Relaxed structures from a DFT study of HF adsorbed on bare NiO(100)

They can include metastable forms and reference structures, such as a clean host or a free molecule. Learned potentials proposed many of the starting structures, and made any amorphous part.

A slab (FHNi48O48), relaxed in r2SCAN+rVV10 with the first 32 atoms held:
98
Lattice="11.7369 0 0 0 11.7369 0 0 0 21" pbc="T T F"
O 1.479 1.464 5
O 4.413 1.464 5
O 7.348 1.464 5
O 10.282 1.464 5
Ni 0.016 2.931 5.016
Ni 2.951 2.931 5.016
Ni 5.885 2.931 5.016
Ni 8.819 2.931 5.016
O 1.479 4.398 5
O 4.413 4.398 5
O 7.348 4.398 5
O 10.282 4.398 5
Ni 0.016 5.865 5.016
Ni 2.951 5.865 5.016
Ni 5.885 5.865 5.016
Ni 8.819 5.865 5.016
O 1.479 7.332 5
O 4.413 7.332 5
O 7.348 7.332 5
O 10.282 7.332 5
Ni 0.016 8.799 5.016
Ni 2.951 8.799 5.016
Ni 5.885 8.799 5.016
Ni 8.819 8.799 5.016
O 1.479 10.266 5
O 4.413 10.266 5
O 7.348 10.266 5
O 10.282 10.266 5
Ni 0.016 11.733 5.016
Ni 2.951 11.733 5.016
Ni 5.885 11.733 5.016
Ni 8.819 11.733 5.016
O 0.002 0.012 7.063
O 2.927 -0.001 7.074
Ni 1.467 1.458 7.064
Ni 4.397 1.463 7.057
Ni 7.33 1.465 7.057
Ni 10.262 1.467 7.06
O 0.005 2.922 7.067
O 2.917 2.925 7.064
O 5.865 2.937 7.055
O 8.799 2.934 7.059
Ni 1.461 4.401 7.061
Ni 4.398 4.401 7.054
Ni 7.331 4.4 7.058
Ni 10.265 4.4 7.057
O 2.93 5.865 7.057
O 5.864 5.866 7.058
O 8.799 5.866 7.058
O 11.731 5.865 7.059
Ni 1.463 7.335 7.057
Ni 4.398 7.333 7.058
Ni 7.332 7.333 7.057
Ni 10.265 7.333 7.058
O 2.932 8.797 7.058
O 5.867 8.797 7.057
O 8.799 8.8 7.058
O 11.728 8.799 7.054
Ni 1.465 10.267 7.056
Ni 4.4 10.264 7.058
Ni 7.331 10.267 7.058
Ni 10.264 10.267 7.055
O 5.867 11.733 7.058
O 8.799 11.735 7.057
Ni 5.845 0 9.102
O 4.388 1.482 9.09
O 7.312 1.465 9.113
O 10.236 1.464 9.117
Ni 5.846 2.933 9.098
Ni 8.768 2.933 9.102
Ni 2.936 2.967 9.101
Ni 11.676 2.967 9.113
O 1.449 4.412 9.118
O 4.385 4.408 9.109
O 7.315 4.402 9.117
O 10.241 4.409 9.114
Ni 2.91 5.878 9.102
Ni 5.846 5.87 9.102
Ni 8.775 5.871 9.103
Ni 11.713 5.878 9.103
O 1.448 7.337 9.113
O 4.383 7.333 9.115
O 7.317 7.333 9.115
O 10.248 7.335 9.117
Ni 2.909 8.802 9.102
Ni 5.849 8.797 9.103
Ni 8.776 8.8 9.102
Ni 11.715 8.801 9.099
O 4.402 10.247 9.107
O 1.43 10.263 9.088
O 7.317 10.268 9.116
O 10.242 10.265 9.11
Ni 8.769 11.735 9.101
Ni 11.679 11.713 9.098
O 1.386 1.527 9.229
Ni 2.96 11.695 9.157
H 1.8 1.114 10.389
F 2.374 0.542 11.104

A slab (FHNi48O48), relaxed in r2SCAN+rVV10 with the first 32 atoms held:
98
Lattice="11.7369 0 0 0 11.7369 0 0 0 21" pbc="T T F"
O 1.479 1.464 5
O 4.413 1.464 5
O 7.348 1.464 5
O 10.282 1.464 5
Ni 0.016 2.931 5.016
Ni 2.951 2.931 5.016
Ni 5.885 2.931 5.016
Ni 8.819 2.931 5.016
O 1.479 4.398 5
O 4.413 4.398 5
O 7.348 4.398 5
O 10.282 4.398 5
Ni 0.016 5.865 5.016
Ni 2.951 5.865 5.016
Ni 5.885 5.865 5.016
Ni 8.819 5.865 5.016
O 1.479 7.332 5
O 4.413 7.332 5
O 7.348 7.332 5
O 10.282 7.332 5
Ni 0.016 8.799 5.016
Ni 2.951 8.799 5.016
Ni 5.885 8.799 5.016
Ni 8.819 8.799 5.016
O 1.479 10.266 5
O 4.413 10.266 5
O 7.348 10.266 5
O 10.282 10.266 5
Ni 0.016 11.733 5.016
Ni 2.951 11.733 5.016
Ni 5.885 11.733 5.016
Ni 8.819 11.733 5.016
O 0.005 0.017 7.067
O 2.925 0 7.077
Ni 1.472 1.452 7.054
Ni 4.397 1.461 7.058
Ni 7.329 1.465 7.056
Ni 10.261 1.467 7.062
O 0.011 2.915 7.076
O 2.91 2.921 7.069
O 5.866 2.938 7.052
O 8.8 2.935 7.059
Ni 1.46 4.4 7.064
Ni 4.398 4.401 7.052
Ni 7.331 4.401 7.058
Ni 10.264 4.4 7.056
O 2.93 5.864 7.056
O 5.864 5.865 7.057
O 8.799 5.865 7.057
O 11.73 5.864 7.059
Ni 1.463 7.335 7.056
Ni 4.398 7.333 7.058
Ni 7.332 7.332 7.056
Ni 10.264 7.333 7.058
O 2.933 8.795 7.057
O 5.868 8.796 7.055
O 8.798 8.8 7.057
O 11.725 8.797 7.052
Ni 1.467 10.267 7.057
Ni 4.4 10.264 7.059
Ni 7.331 10.266 7.058
Ni 10.264 10.266 7.054
O 5.868 11.732 7.058
O 8.799 11.734 7.056
Ni 5.844 0 9.104
O 4.396 1.493 9.081
O 7.311 1.464 9.111
O 10.229 1.463 9.119
Ni 5.848 2.933 9.097
Ni 8.76 2.933 9.102
Ni 2.95 2.98 9.105
Ni 11.65 2.991 9.126
O 1.45 4.417 9.12
O 4.387 4.412 9.106
O 7.314 4.403 9.117
O 10.234 4.417 9.114
Ni 2.91 5.881 9.101
Ni 5.846 5.871 9.102
Ni 8.772 5.874 9.103
Ni 11.713 5.885 9.103
O 1.448 7.337 9.112
O 4.382 7.331 9.114
O 7.317 7.332 9.114
O 10.246 7.335 9.117
Ni 2.908 8.802 9.103
Ni 5.852 8.794 9.103
Ni 8.775 8.799 9.101
Ni 11.714 8.799 9.098
O 4.414 10.234 9.103
O 1.418 10.257 9.079
O 7.317 10.267 9.115
O 10.237 10.262 9.107
Ni 8.764 11.735 9.101
Ni 11.665 11.699 9.1
Ni 2.987 11.672 9.2
O 1.346 1.567 9.276
H 1.704 1.208 10.213
F 2.48 0.441 11.025

A slab (FHNi48O48), relaxed in r2SCAN+rVV10 with the first 32 atoms held:
98
Lattice="11.7369 0 0 0 11.7369 0 0 0 21" pbc="T T F"
O 1.479 1.464 5
O 4.413 1.464 5
O 7.348 1.464 5
O 10.282 1.464 5
Ni 0.016 2.931 5.016
Ni 2.951 2.931 5.016
Ni 5.885 2.931 5.016
Ni 8.819 2.931 5.016
O 1.479 4.398 5
O 4.413 4.398 5
O 7.348 4.398 5
O 10.282 4.398 5
Ni 0.016 5.865 5.016
Ni 2.951 5.865 5.016
Ni 5.885 5.865 5.016
Ni 8.819 5.865 5.016
O 1.479 7.332 5
O 4.413 7.332 5
O 7.348 7.332 5
O 10.282 7.332 5
Ni 0.016 8.799 5.016
Ni 2.951 8.799 5.016
Ni 5.885 8.799 5.016
Ni 8.819 8.799 5.016
O 1.479 10.266 5
O 4.413 10.266 5
O 7.348 10.266 5
O 10.282 10.266 5
Ni 0.016 11.733 5.016
Ni 2.951 11.733 5.016
Ni 5.885 11.733 5.016
Ni 8.819 11.733 5.016
O 2.944 0.003 7.064
O 5.856 0.005 7.067
Ni 1.462 1.465 7.054
Ni 4.39 1.469 7.064
Ni 7.335 1.462 7.06
Ni 10.268 1.463 7.057
O 2.93 2.929 7.074
O 5.858 2.917 7.064
O 8.798 2.93 7.058
O 11.73 2.933 7.058
Ni 1.461 4.4 7.057
Ni 4.396 4.398 7.057
Ni 7.334 4.398 7.054
Ni 10.267 4.398 7.058
O 2.929 5.868 7.058
O 5.869 5.866 7.055
O 8.799 5.865 7.058
O 11.73 5.868 7.057
Ni 1.464 7.332 7.058
Ni 4.399 7.33 7.057
Ni 7.334 7.332 7.058
Ni 10.266 7.332 7.057
O 2.931 8.8 7.058
O 5.867 8.799 7.059
O 8.799 8.799 7.058
O 11.734 8.799 7.058
Ni 1.463 10.264 7.055
Ni 4.4 10.264 7.061
Ni 7.333 10.265 7.056
Ni 10.267 10.265 7.058
O 8.799 11.732 7.059
O 11.732 11.728 7.055
O 1.443 1.447 9.089
O 7.331 1.464 9.119
O 10.255 1.463 9.114
Ni 8.791 2.93 9.102
Ni 11.717 2.929 9.102
Ni 5.881 2.952 9.101
O 1.43 4.418 9.108
O 4.399 4.401 9.091
O 7.325 4.401 9.11
O 10.251 4.398 9.116
Ni 2.913 5.864 9.102
Ni 5.846 5.865 9.099
Ni 8.784 5.866 9.102
Ni 11.711 5.868 9.103
O 1.448 7.333 9.116
O 4.383 7.328 9.114
O 7.319 7.33 9.117
O 10.25 7.333 9.116
Ni 2.912 8.789 9.102
Ni 5.846 8.788 9.102
Ni 8.784 8.795 9.103
Ni 11.713 8.796 9.102
O 1.446 10.257 9.11
O 4.382 10.255 9.118
O 7.325 10.257 9.114
O 10.252 10.264 9.117
Ni 2.888 11.701 9.098
Ni 5.882 11.7 9.115
Ni 8.791 11.732 9.103
Ni 11.714 11.733 9.099
O 4.441 1.407 9.225
Ni 2.873 2.969 9.152
H 4.023 1.822 10.42
F 3.46 2.381 11.123

A slab (FHNi48O48), relaxed in r2SCAN+rVV10 with the first 32 atoms held:
98
Lattice="11.7369 0 0 0 11.7369 0 0 0 21" pbc="T T F"
O 1.479 1.464 5
O 4.413 1.464 5
O 7.348 1.464 5
O 10.282 1.464 5
Ni 0.016 2.931 5.016
Ni 2.951 2.931 5.016
Ni 5.885 2.931 5.016
Ni 8.819 2.931 5.016
O 1.479 4.398 5
O 4.413 4.398 5
O 7.348 4.398 5
O 10.282 4.398 5
Ni 0.016 5.865 5.016
Ni 2.951 5.865 5.016
Ni 5.885 5.865 5.016
Ni 8.819 5.865 5.016
O 1.479 7.332 5
O 4.413 7.332 5
O 7.348 7.332 5
O 10.282 7.332 5
Ni 0.016 8.799 5.016
Ni 2.951 8.799 5.016
Ni 5.885 8.799 5.016
Ni 8.819 8.799 5.016
O 1.479 10.266 5
O 4.413 10.266 5
O 7.348 10.266 5
O 10.282 10.266 5
Ni 0.016 11.733 5.016
Ni 2.951 11.733 5.016
Ni 5.885 11.733 5.016
Ni 8.819 11.733 5.016
O 8.814 0.012 7.075
O 11.713 0.006 7.069
Ni 1.462 1.466 7.057
Ni 4.395 1.463 7.056
Ni 7.327 1.46 7.062
Ni 10.275 1.475 7.054
O 2.934 2.932 7.058
O 5.865 2.93 7.056
O 8.807 2.91 7.067
O 11.727 2.928 7.077
Ni 1.466 4.401 7.059
Ni 4.396 4.398 7.058
Ni 7.33 4.398 7.054
Ni 10.27 4.397 7.057
O 2.934 5.868 7.055
O 5.864 5.864 7.057
O 8.791 5.867 7.052
O 11.735 5.869 7.057
Ni 1.464 7.331 7.058
Ni 4.398 7.332 7.056
Ni 7.33 7.331 7.058
Ni 10.265 7.33 7.056
O 2.93 8.799 7.057
O 5.865 8.799 7.057
O 8.796 8.8 7.059
O 11.732 8.8 7.056
Ni 1.464 10.263 7.052
Ni 4.397 10.263 7.058
Ni 7.33 10.264 7.056
Ni 10.263 10.264 7.064
O 2.932 11.726 7.053
O 5.865 11.73 7.058
O 1.461 1.434 9.081
O 4.377 1.463 9.111
O 7.295 1.464 9.119
Ni 2.91 2.928 9.104
Ni 5.83 2.929 9.102
Ni 8.731 2.965 9.1
O 1.48 4.431 9.103
O 4.383 4.397 9.115
O 7.303 4.402 9.107
O 10.221 4.407 9.079
Ni 2.917 5.87 9.103
Ni 5.84 5.865 9.101
Ni 8.78 5.865 9.098
Ni 11.711 5.862 9.103
O 1.448 7.333 9.114
O 4.383 7.332 9.114
O 7.312 7.329 9.117
O 10.251 7.327 9.112
Ni 2.912 8.793 9.102
Ni 5.837 8.79 9.103
Ni 8.778 8.779 9.103
Ni 11.713 8.783 9.101
O 7.3 10.248 9.114
O 10.252 10.247 9.12
O 1.452 10.252 9.106
O 4.38 10.261 9.117
Ni 0.015 11.685 9.105
Ni 2.914 11.731 9.097
Ni 5.826 11.731 9.102
Ni 8.716 11.673 9.126
Ni 0.052 2.992 9.199
O 10.149 1.361 9.275
H 10.509 1.722 10.215
F 11.278 2.482 11.025
